Relaxed structures from a DFT study of these cases:
- tetrakis(dimethylamido)hafnium adsorbed on a full inhibitor layer of hexanethiol (bound by HexSH + OH* → C6H13S* + H2O; 4.2 per nm²) on amorphous HfO2 with 6.7 OH per nm²
- the reaction Hf(NMe2)4 → HfC8H24N4(H)* (in which the surface's O-H bond parts, with what it took from the surface in brackets; Hf(NMe2)4 = tetrakis(dimethylamido)hafnium) at a full inhibitor layer of hexanethiol (bound by HexSH + OH* → C6H13S* + H2O; 4.2 per nm²) on amorphous HfO2 with 6.7 OH per nm²
- the reaction [C6H13S]* + Hf(NMe2)4 → NMe2* + [C6H13S]Hf(NMe2)3 (Hf(NMe2)4 = tetrakis(dimethylamido)hafnium) at a full inhibitor layer of hexanethiol (bound by HexSH + OH* → C6H13S* + H2O; 4.2 per nm²) on amorphous HfO2 with 6.7 OH per nm²
- the reaction O-H* + Hf(NMe2)4 → O-Hf(NMe2)3* + HNMe2 (Hf(NMe2)4 = tetrakis(dimethylamido)hafnium) at a full inhibitor layer of hexanethiol (bound by HexSH + OH* → C6H13S* + H2O; 4.2 per nm²) on amorphous HfO2 with 6.7 OH per nm²
- tetrakis(dimethylamido)hafnium adsorbed on a full inhibitor layer of hexanethiol (bound by HexSH + OH* → C6H13S* + H2O; 4.2 per nm²), less one molecule per cell, on amorphous HfO2 with 6.7 OH per nm²
- the reaction Hf(NMe2)4 → HfC8H24N4(H)* (in which the surface's O-H bond parts, with what it took from the surface in brackets; Hf(NMe2)4 = tetrakis(dimethylamido)hafnium) at a full inhibitor layer of hexanethiol (bound by HexSH + OH* → C6H13S* + H2O; 4.2 per nm²), less one molecule per cell, on amorphous HfO2 with 6.7 OH per nm²
- the reaction [C6H13S]* + Hf(NMe2)4 → NMe2* + [C6H13S]Hf(NMe2)3 (Hf(NMe2)4 = tetrakis(dimethylamido)hafnium) at a full inhibitor layer of hexanethiol (bound by HexSH + OH* → C6H13S* + H2O; 4.2 per nm²), less one molecule per cell, on amorphous HfO2 with 6.7 OH per nm²
- the reaction O-H* + Hf(NMe2)4 → O-Hf(NMe2)3* + HNMe2 (Hf(NMe2)4 = tetrakis(dimethylamido)hafnium) at a full inhibitor layer of hexanethiol (bound by HexSH + OH* → C6H13S* + H2O; 4.2 per nm²), less one molecule per cell, on amorphous HfO2 with 6.7 OH per nm²

They can include metastable forms and reference structures, such as a clean host or a free molecule. Learned potentials proposed many of the starting structures, and made any amorphous part.

A slab (C38H98Hf29N4O58S5), relaxed in r2SCAN+rVV10 with the first 49 atoms held:
232
Lattice="11.0452 0 0 -0.3012 10.8186 0 0 0 37.5" pbc="T T F"
H 3.936 6.808 6
O 4.147 7.473 6.655
H 0.503 1.544 7.021
H 2.618 3.776 7.005
O 1.034 0.885 7.479
O 1.971 3.436 7.627
H 6.892 8.544 7.691
O 1.544 9.102 7.87
O 9.528 8.735 8.066
Hf 3.057 7.979 8.209
H 4.377 10.627 8.22
O 2.018 6.307 8.3
O 4.565 9.685 8.312
O 6.901 8.257 8.61
Hf -0.088 9.996 8.559
O 10.165 4.413 8.75
Hf 2.333 1.742 8.914
O 4.261 1.958 8.916
Hf 1.026 4.792 8.981
H 6.879 6.044 8.958
O 9.872 0.572 9.287
O 6.962 5.309 9.578
O 7.571 2.533 9.751
Hf 8.725 8.243 9.782
O 1.72 0.124 9.932
Hf 5.617 9.168 10.042
O 1.548 3.061 10.13
Hf 8.717 4.309 10.109
O 3.958 7.954 10.117
Hf 5.618 2.347 10.356
O 9.403 6.454 10.39
O 10.53 9.066 10.431
O 5.564 0.263 10.567
Hf 8.797 1.012 10.78
O 7.66 9.826 10.836
O 0.983 5.385 10.872
O 5.046 4.194 10.951
O 6.887 7.56 10.973
O 9.74 2.813 11.216
Hf 6.206 5.764 11.69
O 1.466 8.172 11.661
Hf 0.733 10.249 11.7
Hf -0.152 6.857 11.828
Hf 0.517 3.438 11.92
O 7.726 4.499 11.956
O 4.279 2.079 12.061
O 6.846 1.814 12.203
Hf 3.387 7.977 12.179
O 5.192 9.052 12.168
O 9.978 0.194 12.255
O 1.012 1.506 12.356
O 4.185 6.154 12.367
O 10.275 5.044 12.61
O 2.802 10.185 12.593
Hf 5.137 0.315 12.688
Hf 7.375 8.693 12.741
Hf 4.038 3.963 12.796
O 9.399 8.117 12.807
O 2.048 4.137 13.172
O 6.801 6.859 13.414
O 6.683 10.436 13.504
Hf 7.401 3.171 13.579
O 5.788 4.371 13.607
O 0.432 9.916 13.72
O 0.391 6.847 13.929
Hf 10.778 1.081 13.99
O -0.032 3.163 14.22
O 8.852 1.792 14.297
O 3.014 8.077 14.287
O 3.806 2.791 14.535
Hf 10.258 5.135 14.597
O 4.422 0.122 14.65
O 8.262 4.728 14.843
Hf 10.129 8.606 14.756
Hf 2.215 10.09 14.769
O 6.463 1.843 14.935
O 7.867 8.693 14.933
Hf 7.883 0.216 15.136
O 1.561 1.23 15.066
Hf 1.924 3.36 15.09
H 4.818 7.023 15.074
Hf 7.466 6.632 15.305
O 9.58 10.526 15.344
O 3.275 5.281 15.358
Hf 1.878 6.825 15.421
O 9.499 6.828 15.62
O 5.387 6.754 15.815
O 0.896 8.626 15.832
O 0.794 5.01 15.86
Hf 4.691 1.704 15.953
H 6.601 3.514 16.607
O 5.655 3.454 16.773
O 3.139 3.102 16.889
Hf 4.497 5.152 16.964
S 2.979 10.71 17.255
S 6.735 0.419 17.38
H 1.144 0.992 17.351
H 9.103 4.904 17.555
H 5.497 9.022 17.605
H 2.899 3.124 17.834
S 7.006 6.029 17.786
S 2.95 7.114 17.79
C 1.799 0.556 18.107
H 7.163 9.108 18.202
H 0.439 9.515 18.23
C 6.195 9.613 18.201
H 7.894 3.822 18.267
C 8.306 4.836 18.298
H 0.721 7.184 18.661
H 2.14 1.349 18.779
H 1.437 5.572 18.881
C 0.783 10.303 18.908
H 4.679 2.116 18.982
C 1.619 6.644 18.974
H 10.196 0.45 19.052
S 4.022 4.434 19.398
H 6.035 3.111 19.478
H 1.503 9.84 19.591
C 5.68 9.799 19.616
H 4.669 10.217 19.574
C 10.97 0.052 19.721
C 4.988 2.897 19.688
C 8.853 5.144 19.684
H 9.116 6.207 19.732
H 9.792 4.589 19.809
H 5.074 7.741 19.879
H 9.546 9.058 20.092
H 6.307 10.533 20.134
H 0.29 0.901 20.313
C 2.021 7.006 20.393
H 6.697 8.089 20.433
C 5.676 8.494 20.4
H 2.121 8.093 20.479
H 3.344 0.903 20.62
H 6.914 5.227 20.627
H 3.007 6.583 20.598
C 10.065 9.838 20.667
H 7.759 3.7 20.836
C 7.903 4.788 20.817
H 2.664 2.443 21.133
C 4.816 2.376 21.109
H 8.538 0.037 21.209
H -0.166 9.329 21.198
H 5.605 1.636 21.296
C 3.462 1.72 21.346
H 0.942 5.402 21.334
H 0.04 6.911 21.266
C 1.039 6.49 21.437
C 9.118 10.431 21.705
H 4.976 3.193 21.821
C 5.165 8.683 21.821
H 4.11 8.99 21.8
H 1.619 10.436 22.126
H 9.925 0.452 22.196
C 8.414 5.252 22.173
H 8.458 6.349 22.183
H 9.449 4.916 22.315
H 4.732 6.62 22.253
H 8.139 8.587 22.289
H 5.713 9.51 22.29
H 6.368 7.111 22.62
H 1.135 1.075 22.696
C 3.282 1.151 22.746
C 5.325 7.438 22.679
C 8.695 9.408 22.749
C 1.512 6.826 22.846
C 1.97 0.394 22.9
H 1.656 7.912 22.928
H 4.113 0.473 22.974
H 2.501 6.379 23.001
H 6.503 4.912 23.103
H 9.572 8.975 23.239
C 7.563 4.759 23.337
H 7.696 3.679 23.437
H 6.389 0.378 23.51
H 3.333 1.958 23.488
H 8.064 9.841 23.528
H 7.787 1.436 23.739
H 0.393 5.287 23.848
H 10.644 6.848 23.828
H 6.149 2.054 24.017
C 0.575 6.364 23.952
C 6.803 1.177 24.143
C 4.954 7.669 24.136
H 10.051 3.192 24.168
H 3.922 8.017 24.232
H 10.107 1.422 24.258
C 1.492 10.576 24.27
H 0.536 10.051 24.352
H 2.29 9.854 24.467
C 7.907 5.447 24.649
H 7.718 6.522 24.584
H 5.602 8.431 24.58
H 5.055 6.759 24.732
C 10.397 2.343 24.779
H 0.453 2.371 24.783
H 8.964 5.317 24.891
H 1.826 0.506 25.066
C 1.131 6.657 25.339
N 6.896 0.767 25.525
H 7.323 5.053 25.483
H 2.067 6.118 25.505
H 1.34 7.723 25.456
H 4.791 10.474 25.513
H 9.501 8.179 25.565
H 7.816 8.662 25.831
H 4.914 1.343 26.011
C 5.583 0.47 26.066
N 9.856 2.367 26.12
H 0.434 6.368 26.128
C 8.801 8.604 26.301
H 10.145 4.439 26.456
Hf 8.566 0.887 26.699
H 0.26 9.498 26.701
N 9.222 9.91 26.752
C 10.386 3.462 26.899
H 0.439 3.409 26.976
H 5.655 0.167 27.115
H 8.738 7.887 27.134
C 10.527 9.867 27.384
H 0.087 0.046 27.718
H 7.101 2.973 27.741
H 9.978 3.446 27.912
H 10.527 9.206 28.265
N 7.997 1.271 28.599
C 7.208 2.483 28.719
H 6.193 2.28 29.092
H 7.673 3.213 29.397
H 8.449 10.495 29.716
C 8.159 0.582 29.856
H 7.189 0.291 30.288
H 8.667 1.211 30.602

A slab (C38H98Hf29N4O58S5), relaxed in r2SCAN+rVV10 with the first 49 atoms held:
232
Lattice="11.0452 0 0 -0.3012 10.8186 0 0 0 37.5" pbc="T T F"
H 3.936 6.808 6
O 4.147 7.473 6.655
H 0.503 1.544 7.021
H 2.618 3.776 7.005
O 1.034 0.885 7.479
O 1.971 3.436 7.627
H 6.892 8.544 7.691
O 1.544 9.102 7.87
O 9.528 8.735 8.066
Hf 3.057 7.979 8.209
H 4.377 10.627 8.22
O 2.018 6.307 8.3
O 4.565 9.685 8.312
O 6.901 8.257 8.61
Hf -0.088 9.996 8.559
O 10.165 4.413 8.75
Hf 2.333 1.742 8.914
O 4.261 1.958 8.916
Hf 1.026 4.792 8.981
H 6.879 6.044 8.958
O 9.872 0.572 9.287
O 6.962 5.309 9.578
O 7.571 2.533 9.751
Hf 8.725 8.243 9.782
O 1.72 0.124 9.932
Hf 5.617 9.168 10.042
O 1.548 3.061 10.13
Hf 8.717 4.309 10.109
O 3.958 7.954 10.117
Hf 5.618 2.347 10.356
O 9.403 6.454 10.39
O 10.53 9.066 10.431
O 5.564 0.263 10.567
Hf 8.797 1.012 10.78
O 7.66 9.826 10.836
O 0.983 5.385 10.872
O 5.046 4.194 10.951
O 6.887 7.56 10.973
O 9.74 2.813 11.216
Hf 6.206 5.764 11.69
O 1.466 8.172 11.661
Hf 0.733 10.249 11.7
Hf -0.152 6.857 11.828
Hf 0.517 3.438 11.92
O 7.726 4.499 11.956
O 4.279 2.079 12.061
O 6.846 1.814 12.203
Hf 3.387 7.977 12.179
O 5.192 9.052 12.168
O 9.979 0.194 12.253
O 1.013 1.507 12.355
O 4.185 6.154 12.364
O 10.274 5.045 12.611
O 2.802 10.184 12.592
Hf 5.14 0.315 12.687
Hf 7.375 8.691 12.743
Hf 4.038 3.964 12.795
O 9.399 8.117 12.807
O 2.048 4.138 13.172
O 6.802 6.858 13.417
O 6.684 10.436 13.504
Hf 7.402 3.172 13.579
O 5.788 4.371 13.604
O 0.432 9.917 13.719
O 0.391 6.847 13.93
Hf 10.779 1.081 13.989
O -0.033 3.163 14.22
O 8.853 1.793 14.295
O 3.014 8.078 14.288
O 3.805 2.792 14.533
O 4.424 0.127 14.647
Hf 10.256 5.135 14.597
O 8.261 4.729 14.847
Hf 10.128 8.607 14.756
Hf 2.218 10.09 14.766
O 6.466 1.845 14.937
O 7.868 8.692 14.935
Hf 7.884 0.217 15.136
O 1.562 1.231 15.064
Hf 1.924 3.36 15.09
H 4.819 7.035 15.084
Hf 7.466 6.633 15.312
O 9.581 10.527 15.344
O 3.274 5.286 15.359
Hf 1.875 6.826 15.423
O 9.499 6.828 15.621
O 5.388 6.762 15.824
O 0.897 8.628 15.83
O 0.792 5.01 15.86
Hf 4.692 1.708 15.951
H 6.598 3.529 16.596
O 5.652 3.465 16.762
O 3.135 3.102 16.887
Hf 4.491 5.158 16.967
S 2.986 10.71 17.249
H 1.127 0.949 17.332
S 6.74 0.42 17.379
H 9.118 4.936 17.618
H 5.504 9.025 17.628
H 2.896 3.125 17.832
S 7.004 6.032 17.798
S 2.929 7.105 17.803
C 1.789 0.529 18.092
H 7.18 9.112 18.2
H 0.501 9.453 18.202
C 6.212 9.618 18.212
H 7.899 3.821 18.256
C 8.296 4.838 18.331
H 0.698 7.137 18.68
H 2.108 1.33 18.764
H 4.677 2.118 18.932
H 1.437 5.533 18.881
C 0.805 10.252 18.885
H 10.166 0.293 19.026
C 1.604 6.606 18.986
H 6.033 3.106 19.438
S 4.019 4.425 19.392
C 4.988 2.887 19.65
H 1.538 9.817 19.572
C 5.719 9.811 19.633
H 4.714 10.245 19.603
C 8.799 5.109 19.742
C 10.659 10.756 19.694
H 9.045 6.174 19.833
H 9.744 4.565 19.871
H 5.074 7.768 19.907
H 9.621 8.892 20.037
H 6.363 10.537 20.142
H 0.228 0.803 20.292
C 2.004 6.959 20.408
H 6.713 8.079 20.433
C 5.702 8.507 20.419
H 3.409 0.822 20.537
H 2.077 8.047 20.507
H 3.001 6.558 20.604
C 10.125 9.672 20.625
H 6.85 5.157 20.674
H 7.686 3.615 20.813
C 7.835 4.702 20.849
H 2.666 2.337 21.031
C 4.819 2.338 21.059
H -0.068 9.178 21.109
H 5.623 1.613 21.239
C 3.482 1.642 21.264
H 0.984 5.315 21.35
H 0.026 6.788 21.278
H 8.299 10.629 21.282
C 1.04 6.407 21.451
C 9.193 10.171 21.722
H 4.952 3.144 21.79
C 5.212 8.703 21.847
H 4.169 9.047 21.834
H 8.239 8.275 22.136
H 1.924 10.127 22.056
C 8.348 5.096 22.227
H 4.737 6.64 22.223
H 10.003 0.144 22.282
H 1.195 0.689 22.347
H 8.437 6.187 22.274
H 5.792 9.506 22.323
H 9.368 4.714 22.36
C 2.069 0.156 22.736
C 3.284 1.068 22.66
H 6.363 7.098 22.67
C 5.324 7.441 22.69
C 8.801 9.045 22.668
C 1.496 6.766 22.86
H 1.6 7.856 22.937
H 4.174 0.5 22.952
H 2.5 6.356 23.02
H 9.694 8.571 23.086
H 6.424 4.86 23.156
H 3.188 1.883 23.39
H 7.518 3.523 23.447
C 7.469 4.615 23.376
H 6.432 1.497 23.476
H 8.188 9.383 23.505
H 9.399 1.88 23.678
H 0.122 1.983 23.735
H 10.614 6.683 23.817
H 10.186 3.444 23.907
H 0.469 5.185 23.885
C 0.574 6.273 23.966
H 7.559 0.285 24.105
C 4.889 7.648 24.133
H 0.601 9.804 24.147
C 1.473 10.463 24.136
C 10.239 2.379 24.173
H 3.848 7.976 24.189
C 6.657 0.859 24.346
H 5.83 0.137 24.442
H 2.322 9.902 24.537
H 5.502 8.414 24.615
C 7.866 5.229 24.712
H 7.811 6.322 24.669
H 4.981 6.731 24.72
H 1.568 0.469 24.823
H 8.891 4.962 24.983
H 5.42 3.123 25.093
C 1.081 6.636 25.355
H 7.209 4.893 25.518
H 1.22 7.716 25.451
N 6.842 1.629 25.556
N 10.194 2.176 25.604
H 2.045 6.161 25.556
H 9.864 8.701 25.719
C 5.665 2.397 25.885
H 1.221 2.489 25.913
H 7.443 8.495 25.935
H 4.781 1.751 26.01
H 0.223 3.937 26.09
H 0.384 6.323 26.135
C 0.243 2.851 26.269
Hf 8.599 1.311 26.545
H 10.688 10.085 26.462
C 9.849 9.395 26.575
N 8.599 10.118 26.649
H 5.811 2.949 26.816
C 7.475 9.212 26.771
H 6.527 9.759 26.775
H 0.201 2.688 27.349
H 8.443 3.918 27.446
H 10.023 8.791 27.479
H 7.525 8.623 27.699
N 8.484 2.05 28.423
C 8.409 3.498 28.46
H 7.479 3.852 28.928
H 9.25 3.938 29.018
H 8.54 0.374 29.669
C 8.472 1.46 29.74
H 7.552 1.711 30.288
H 9.316 1.816 30.348

A slab (C38H98Hf29N4O58S5), relaxed in r2SCAN+rVV10 with the first 49 atoms held:
232
Lattice="11.0452 0 0 -0.3012 10.8186 0 0 0 37.5" pbc="T T F"
H 3.936 6.808 6
O 4.147 7.473 6.655
H 0.503 1.544 7.021
H 2.618 3.776 7.005
O 1.034 0.885 7.479
O 1.971 3.436 7.627
H 6.892 8.544 7.691
O 1.544 9.102 7.87
O 9.528 8.735 8.066
Hf 3.057 7.979 8.209
H 4.377 10.627 8.22
O 2.018 6.307 8.3
O 4.565 9.685 8.312
O 6.901 8.257 8.61
Hf -0.088 9.996 8.559
O 10.165 4.413 8.75
Hf 2.333 1.742 8.914
O 4.261 1.958 8.916
Hf 1.026 4.792 8.981
H 6.879 6.044 8.958
O 9.872 0.572 9.287
O 6.962 5.309 9.578
O 7.571 2.533 9.751
Hf 8.725 8.243 9.782
O 1.72 0.124 9.932
Hf 5.617 9.168 10.042
O 1.548 3.061 10.13
Hf 8.717 4.309 10.109
O 3.958 7.954 10.117
Hf 5.618 2.347 10.356
O 9.403 6.454 10.39
O 10.53 9.066 10.431
O 5.564 0.263 10.567
Hf 8.797 1.012 10.78
O 7.66 9.826 10.836
O 0.983 5.385 10.872
O 5.046 4.194 10.951
O 6.887 7.56 10.973
O 9.74 2.813 11.216
Hf 6.206 5.764 11.69
O 1.466 8.172 11.661
Hf 0.733 10.249 11.7
Hf -0.152 6.857 11.828
Hf 0.517 3.438 11.92
O 7.726 4.499 11.956
O 4.279 2.079 12.061
O 6.846 1.814 12.203
Hf 3.387 7.977 12.179
O 5.192 9.052 12.168
O 9.979 0.194 12.254
O 1.013 1.508 12.358
O 4.186 6.154 12.368
O 10.276 5.044 12.61
O 2.802 10.185 12.593
Hf 5.138 0.314 12.689
Hf 7.376 8.692 12.741
Hf 4.038 3.962 12.796
O 9.399 8.116 12.807
O 2.048 4.138 13.173
O 6.799 6.859 13.414
O 6.683 10.435 13.505
Hf 7.402 3.171 13.579
O 5.787 4.368 13.606
O 0.433 9.917 13.72
O 0.393 6.847 13.929
Hf 10.779 1.082 13.991
O -0.032 3.163 14.222
O 8.853 1.793 14.299
O 3.013 8.078 14.286
O 3.806 2.79 14.536
Hf 10.258 5.136 14.597
O 4.422 0.123 14.651
O 8.263 4.729 14.842
Hf 10.128 8.607 14.757
Hf 2.215 10.09 14.769
O 6.464 1.842 14.935
O 7.867 8.692 14.934
Hf 7.884 0.215 15.137
O 1.56 1.23 15.071
Hf 1.924 3.361 15.091
H 4.819 7.01 15.072
Hf 7.467 6.632 15.307
O 9.581 10.526 15.345
O 3.273 5.28 15.36
Hf 1.877 6.826 15.422
O 9.501 6.829 15.62
O 5.387 6.746 15.814
O 0.897 8.627 15.833
O 0.793 5.01 15.861
Hf 4.693 1.705 15.953
H 6.604 3.519 16.614
O 5.657 3.456 16.772
O 3.141 3.106 16.891
Hf 4.492 5.147 16.968
S 2.986 10.711 17.257
S 6.74 0.418 17.382
H 1.152 0.996 17.369
H 9.142 4.967 17.545
H 5.493 9.027 17.62
H 2.898 3.12 17.834
S 7.016 6.032 17.783
S 2.955 7.117 17.792
C 1.814 0.559 18.119
H 7.957 3.836 18.223
H 7.17 9.102 18.189
C 6.204 9.613 18.206
C 8.341 4.86 18.28
H 0.439 9.528 18.253
H 0.726 7.199 18.663
H 2.161 1.353 18.788
H 1.428 5.579 18.863
C 0.804 10.308 18.929
H 4.656 2.102 18.993
C 1.619 6.648 18.971
H 10.234 0.479 19.122
S 4.018 4.427 19.404
H 6.025 3.095 19.46
H 1.535 9.833 19.593
C 5.714 9.794 19.631
H 4.705 10.221 19.608
C 4.981 2.885 19.689
C 8.868 5.15 19.676
C 11.014 0.06 19.771
H 9.813 4.605 19.802
H 9.115 6.216 19.751
H 5.102 7.737 19.882
H 9.585 9.068 20.13
H 6.356 10.519 20.144
H 0.357 0.894 20.371
C 2.02 6.985 20.397
H 6.733 8.073 20.421
C 5.713 8.482 20.405
H 2.109 8.071 20.507
H 3.337 0.914 20.647
H 6.924 5.21 20.61
H 3.009 6.565 20.593
C 10.11 9.839 20.711
H 7.755 3.667 20.751
C 7.908 4.754 20.786
C 4.831 2.372 21.116
H 2.68 2.445 21.216
H -0.118 9.32 21.23
H 8.587 0.031 21.273
H 5.624 1.632 21.294
H 0.931 5.353 21.274
H 0.045 6.873 21.283
C 3.483 1.716 21.384
C 1.041 6.434 21.427
H 5.004 3.193 21.822
C 5.218 8.651 21.834
H 4.163 8.961 21.828
C 9.17 10.421 21.76
C 8.41 5.137 22.169
H 8.473 6.231 22.246
H 4.791 6.578 22.217
H 1.652 10.432 22.168
H 9.978 0.438 22.259
H 9.437 4.772 22.304
H 8.217 8.557 22.324
H 5.774 9.467 22.313
H 6.424 7.066 22.606
C 5.379 7.387 22.667
H 1.206 1.045 22.848
C 3.355 1.115 22.777
C 1.526 6.696 22.846
C 8.755 9.384 22.794
C 2.049 0.355 22.972
H 4.194 0.43 22.953
H 2.505 6.218 22.978
H 1.695 7.775 22.977
H 6.485 4.824 23.075
H 7.603 3.495 23.273
C 7.534 4.587 23.286
H 9.636 8.963 23.289
H 3.441 1.903 23.537
H 8.109 9.801 23.57
H 6.391 0.349 23.705
H 0.379 5.138 23.786
H 10.655 6.711 23.822
C 0.578 6.207 23.932
H 7.788 1.38 24.042
C 4.998 7.579 24.127
H 3.956 7.894 24.226
H 6.148 1.985 24.333
C 1.651 10.472 24.319
C 6.795 1.096 24.404
H 10.089 2.893 24.382
H 2.449 9.732 24.428
H 0.695 9.955 24.436
H 10.174 1.128 24.527
H 5.623 8.35 24.589
C 7.916 5.119 24.659
H 7.75 6.198 24.716
H 5.123 6.66 24.704
H 8.974 4.94 24.865
C 10.422 2.068 25.035
H 2.049 0.362 25.145
H 0.475 2.12 25.092
C 1.13 6.438 25.332
H 7.337 4.644 25.455
H 2.054 5.873 25.484
H 1.362 7.495 25.489
H 9.466 7.999 25.498
H 4.76 10.293 25.646
N 6.862 0.584 25.754
H 7.782 8.45 25.823
H 0.42 6.136 26.105
H 4.872 1.126 26.249
C 5.543 0.252 26.257
N 9.814 2.121 26.347
C 8.774 8.367 26.272
H 10.048 4.207 26.639
H 0.235 9.269 26.68
N 9.193 9.642 26.806
Hf 8.545 0.619 26.91
C 10.285 3.247 27.121
H 8.731 7.591 27.054
H 0.333 3.217 27.256
H 5.301 10.7 27.284
C 10.512 9.573 27.406
H -0.235 10.551 27.805
H 7.072 2.639 28.13
H 9.826 3.25 28.112
H 10.543 8.851 28.237
N 8.016 0.894 28.841
C 7.226 2.088 29.069
H 6.229 1.852 29.473
H 7.715 2.779 29.773
H 8.518 10.053 29.821
C 8.232 0.127 30.044
H 6.98 10.622 30.496
H 8.77 0.709 30.807

A slab (C38H98Hf29N4O58S5), relaxed in r2SCAN+rVV10 with the first 49 atoms held:
232
Lattice="11.0452 0 0 -0.3012 10.8186 0 0 0 37.5" pbc="T T F"
H 3.936 6.808 6
O 4.147 7.473 6.655
H 0.503 1.544 7.021
H 2.618 3.776 7.005
O 1.034 0.885 7.479
O 1.971 3.436 7.627
H 6.892 8.544 7.691
O 1.544 9.102 7.87
O 9.528 8.735 8.066
Hf 3.057 7.979 8.209
H 4.377 10.627 8.22
O 2.018 6.307 8.3
O 4.565 9.685 8.312
O 6.901 8.257 8.61
Hf -0.088 9.996 8.559
O 10.165 4.413 8.75
Hf 2.333 1.742 8.914
O 4.261 1.958 8.916
Hf 1.026 4.792 8.981
H 6.879 6.044 8.958
O 9.872 0.572 9.287
O 6.962 5.309 9.578
O 7.571 2.533 9.751
Hf 8.725 8.243 9.782
O 1.72 0.124 9.932
Hf 5.617 9.168 10.042
O 1.548 3.061 10.13
Hf 8.717 4.309 10.109
O 3.958 7.954 10.117
Hf 5.618 2.347 10.356
O 9.403 6.454 10.39
O 10.53 9.066 10.431
O 5.564 0.263 10.567
Hf 8.797 1.012 10.78
O 7.66 9.826 10.836
O 0.983 5.385 10.872
O 5.046 4.194 10.951
O 6.887 7.56 10.973
O 9.74 2.813 11.216
Hf 6.206 5.764 11.69
O 1.466 8.172 11.661
Hf 0.733 10.249 11.7
Hf -0.152 6.857 11.828
Hf 0.517 3.438 11.92
O 7.726 4.499 11.956
O 4.279 2.079 12.061
O 6.846 1.814 12.203
Hf 3.387 7.977 12.179
O 5.192 9.052 12.168
O 9.99 0.197 12.25
O 1.016 1.513 12.36
O 4.197 6.163 12.372
O 2.821 10.228 12.596
Hf 5.108 0.314 12.725
O 10.314 5.052 12.695
Hf 7.397 8.693 12.72
Hf 3.995 3.949 12.756
O 9.433 8.124 12.802
O 2.04 4.128 13.142
O 6.818 6.865 13.397
Hf 7.474 3.147 13.536
O 5.788 4.339 13.541
O 6.695 10.426 13.476
O 0.452 9.926 13.727
Hf 10.82 1.094 13.997
O 0.397 6.855 13.991
O 8.896 1.82 14.265
O 0.027 3.188 14.306
O 3.029 8.153 14.262
O 3.804 2.766 14.5
O 4.444 0.199 14.718
O 8.21 4.832 14.709
Hf 10.225 5.072 14.75
H 4.833 6.775 14.778
Hf 10.137 8.6 14.758
Hf 2.248 10.198 14.802
O 6.51 1.797 14.896
H 5.706 4.154 14.945
O 7.908 8.674 14.876
Hf 7.885 0.204 15.093
O 1.585 1.234 15.077
Hf 2.01 3.388 15.137
O 3.203 5.34 15.177
Hf 7.422 6.662 15.294
O 9.587 10.533 15.335
Hf 1.878 6.952 15.376
O 5.335 6.642 15.597
O 9.483 6.822 15.677
O 5.702 3.885 15.938
O 0.938 8.709 15.873
Hf 4.822 1.89 16.035
O 0.818 5.172 16.123
H 10.255 1.962 16.362
H 8.008 2.94 16.521
Hf 4.384 5.065 16.805
O 3.073 3.398 16.9
N 9.803 3.945 16.977
C 10.523 2.689 17.132
H 0.57 2.811 17.103
H 7.79 4.539 17.193
S 6.297 10.596 17.192
S 3.289 0.039 17.296
C 8.405 3.648 17.253
H 9.978 8.964 17.573
H 8.613 7.814 17.665
H 0.644 10.708 17.763
S 6.407 6.538 17.919
S 2.696 6.705 17.881
H 4.402 8.322 18.016
H 10.299 2.19 18.084
H 1.6 1.48 18.152
H 8.261 3.218 18.238
Hf -0.057 5.248 18.205
C 9.483 8.192 18.188
C 1.77 0.413 18.257
H 8.717 0.021 18.361
S 5.545 2.973 18.414
C 7.677 0.267 18.596
H 2.281 3.787 18.57
N 10.41 7.15 18.553
H 7.58 1.345 18.734
C 3.594 8.073 18.702
H 2.92 8.916 18.69
H 0.87 8.503 19.08
H 9.116 8.702 19.089
H 8.093 5.382 19.206
N 1.76 4.173 19.382
C 7.136 5.841 19.443
C 0.284 7.695 19.521
H 0.527 2.479 19.555
H 6.919 9.27 19.613
C 1.859 0.001 19.733
H 4.774 1.12 19.702
H 9.466 2.478 19.658
H 6.458 5.031 19.718
C 4.706 2.204 19.819
H 3.649 2.448 19.761
H 3.764 4.767 19.83
H 1.963 9.815 19.8
C 6.895 10.341 19.828
N 10.014 4.515 19.933
H 0.996 6.947 19.875
H 10.555 10.216 19.903
H 5.841 10.594 19.978
H 4.595 6.794 20.11
C 4.173 7.801 20.08
H 5.032 8.47 20.148
H 2.598 0.618 20.246
C 1.23 3.039 20.151
C 9.272 3.33 20.313
H 8.182 3.476 20.307
C 2.761 4.848 20.254
H 2.534 5.896 20.387
H 10.801 8.071 20.407
H 2.032 2.378 20.468
H 8.289 7.305 20.54
C 0.225 10.797 20.492
H 0.077 0.969 20.579
C 7.336 6.776 20.635
H 6.57 7.545 20.676
H 0.726 3.406 21.038
H 8.272 0.872 21.141
C 5.301 2.662 21.142
H 5.387 3.754 21.139
C 10.344 5.315 21.112
H 9.831 6.276 21.133
H 8.589 10.049 21.135
C 7.665 10.637 21.111
H 6.328 2.288 21.223
H 2.766 4.367 21.232
H 0.374 5.534 21.196
H 2.294 7.697 21.203
H 9.541 2.998 21.326
C 3.322 8.049 21.326
H 3.245 9.127 21.506
H 7.863 5.053 21.829
H 0.885 9.239 21.819
C 7.294 5.98 21.94
C 0.347 10.187 21.892
H 10.081 4.787 22.035
H 6.259 5.666 22.121
H 6.228 0.141 22.319
H 3.478 2.632 22.296
H 6.443 9.293 22.253
H 10.393 9.941 22.271
C 6.817 10.321 22.336
H 4.406 1.154 22.41
C 4.503 2.246 22.371
H 3.954 6.29 22.384
H 2.267 0.663 22.485
H 0.064 1.988 22.622
C 3.925 7.375 22.552
H 4.972 7.684 22.66
C 1.35 0.256 22.92
H 8.818 7.11 22.963
C 7.805 6.732 23.16
H 7.187 7.619 23.338
C 0.475 1.391 23.439
H 5.303 3.833 23.577
H 8.231 0.69 23.737
C 5.13 2.753 23.663
H 2.124 7.406 23.727
H 8.383 9.814 23.724
C 7.523 10.492 23.672
H 6.123 2.303 23.786
H 1.368 10.458 23.767
C 3.185 7.658 23.85
H 10.675 0.996 24.008
H 1.034 2.064 24.093
H 3.222 8.734 24.06
H 8.44 4.987 24.241
C 7.823 5.876 24.42
H 6.81 5.503 24.613
H 6.051 0.115 24.838
H 3.323 2.995 24.796
H 3.711 5.802 24.838
H 6.169 9.225 24.796
C 6.589 10.234 24.847
C 4.286 2.482 24.901
H 4.051 1.412 24.956
C 3.768 6.879 25.022
H 4.822 7.128 25.171
H 9.354 6.992 25.474
C 8.337 6.627 25.639
H 7.099 10.333 25.807
H 7.709 7.495 25.856
H 3.24 7.086 25.954
C 4.973 2.931 26.184
H 5.194 4 26.153
H 5.92 2.404 26.321
H 8.35 5.995 26.529
H 4.355 2.742 27.062
